Relaxed crystal structures

LaBi3Fe4O12 (R3), relaxed in r2SCAN+U:
{"group": "R3", "cell": {"a": 5.581, "c": 27.576}, "sites": [["La", "3a", 0, 0, 0.996], ["Bi", "3a", 0, 0, 0.2537], ["Bi", "3a", 0, 0, 0.5034], ["Bi", "3a", 0, 0, 0.7538], ["Fe", "3a", 0, 0, 0.1132], ["Fe", "3a", 0, 0, 0.3684], ["Fe", "3a", 0, 0, 0.6151], ["Fe", "3a", 0, 0, 0.8642], ["O", "9b", 0.5669, 0.9824, 0.4822], ["O", "9b", 0.5567, 0.9808, 0.9815], ["O", "9b", 0.0142, 0.4331, 0.7331], ["O", "9b", 0.0116, 0.4386, 0.2337]]}

LaAc3Fe4O12 (R32), relaxed in r2SCAN+U:
{"group": "R32", "cell": {"a": 5.645, "c": 27.329}, "sites": [["La", "3a", 0, 0, 0], ["Ac", "3b", 0, 0, 0.5], ["Ac", "6c", 0, 0, 0.2503], ["Fe", "6c", 0, 0, 0.1245], ["Fe", "6c", 0, 0, 0.3747], ["O", "9d", 0.5659, 0, 0], ["O", "9e", 0.5459, 0, 0.5], ["O", "18f", -0.0007, 0.4517, 0.2506]]}

LaAc3Fe4O12 (Im-3), relaxed in r2SCAN+U:
{"group": "Im-3", "cell": {"a": 7.938}, "sites": [["La", "2a", 0, 0, 0], ["Ac", "6b", 0, 0.5, 0.5], ["Fe", "8c", 0.25, 0.25, 0.25], ["O", "24g", 0, 0.2346, 0.2617]]}

Fe4Ga3AlO12 (Pm), relaxed in r2SCAN+U:
{"group": "Pm", "cell": {"a": 12.371, "b": 3.032, "c": 5.843, "beta": 103.99}, "sites": [["Fe", "1a", 0.092, 0, 0.7946], ["Fe", "1a", 0.9046, 0, 0.2084], ["Fe", "1b", 0.1595, 0.5, 0.3205], ["Fe", "1b", 0.8359, 0.5, 0.6832], ["Ga", "1b", 0.5818, 0.5, 0.7908], ["Ga", "1b", 0.4035, 0.5, 0.1992], ["Ga", "1a", 0.6499, 0, 0.3111], ["Al", "1a", 0.341, 0, 0.684], ["O", "1a", 0.1661, 0, 0.1079], ["O", "1a", 0.8315, 0, 0.8953], ["O", "1a", 0.1804, 0, 0.5725], ["O", "1a", 0.8181, 0, 0.4328], ["O", "1b", -0.0015, 0.5, 0.7427], ["O", "1b", 0.9982, 0.5, 0.2612], ["O", "1b", 0.6559, 0.5, 0.1051], ["O", "1b", 0.3369, 0.5, 0.8808], ["O", "1b", 0.6638, 0.5, 0.5601], ["O", "1b", 0.3298, 0.5, 0.4456], ["O", "1a", 0.4953, 0, 0.7414], ["O", "1a", 0.4898, 0, 0.2522]]}

BaLa3Fe4O12 (R32), relaxed in r2SCAN+U:
{"group": "R32", "cell": {"a": 5.59, "c": 27.034}, "sites": [["Ba", "3a", 0, 0, 0], ["La", "3b", 0, 0, 0.5], ["La", "6c", 0, 0, 0.2504], ["Fe", "6c", 0, 0, 0.1254], ["Fe", "6c", 0, 0, 0.3759], ["O", "9d", 0.5228, 0, 0], ["O", "9e", 0.5611, 0, 0.5], ["O", "18f", 0.0115, 0.4435, 0.2478]]}

Ba3Fe4MoO12 (R3), relaxed in r2SCAN+U:
{"group": "R3", "cell": {"a": 5.492, "c": 38.172}, "sites": [["Ba", "3a", 0, 0, 0.997], ["Ba", "3a", 0, 0, 0.1081], ["Ba", "3a", 0, 0, 0.8883], ["Mo", "3a", 0, 0, 0.5028], ["Fe", "3a", 0, 0, 0.2846], ["Fe", "3a", 0, 0, 0.3803], ["Fe", "3a", 0, 0, 0.6142], ["Fe", "3a", 0, 0, 0.7117], ["O", "3a", 0, 0, 0.3324], ["O", "3a", 0, 0, 0.6633], ["O", "3a", 0, 0, 0.5491], ["O", "9b", 0.3482, 0.0022, 0.0601], ["O", "9b", 0.3277, -0.0072, 0.9382], ["O", "9b", 0.3643, 0.3768, 0.1556]]}

Ra3Fe4MoO12 (C2), relaxed in r2SCAN+U:
{"group": "C2", "cell": {"a": 9.557, "b": 5.509, "c": 13.864, "beta": 105.79}, "sites": [["Ra", "2a", 0, 0, 0], ["Ra", "4c", 0.1314, 0.0032, 0.3244], ["Fe", "4c", 0.1142, 0.5021, 0.8601], ["Fe", "4c", 0.218, 0.5012, 0.1375], ["Mo", "2b", 0, 0.491, 0.5], ["O", "4c", 0.0548, 0.6696, 0.6098], ["O", "4c", 0.0693, 0.649, 0.1807], ["O", "4c", 0.1081, 0.1769, 0.8187], ["O", "4c", 0.1505, 0.306, 0.4974], ["O", "4c", 0.1638, 0.5077, 0.9989], ["O", "4c", 0.2343, 0.1721, 0.1711]]}
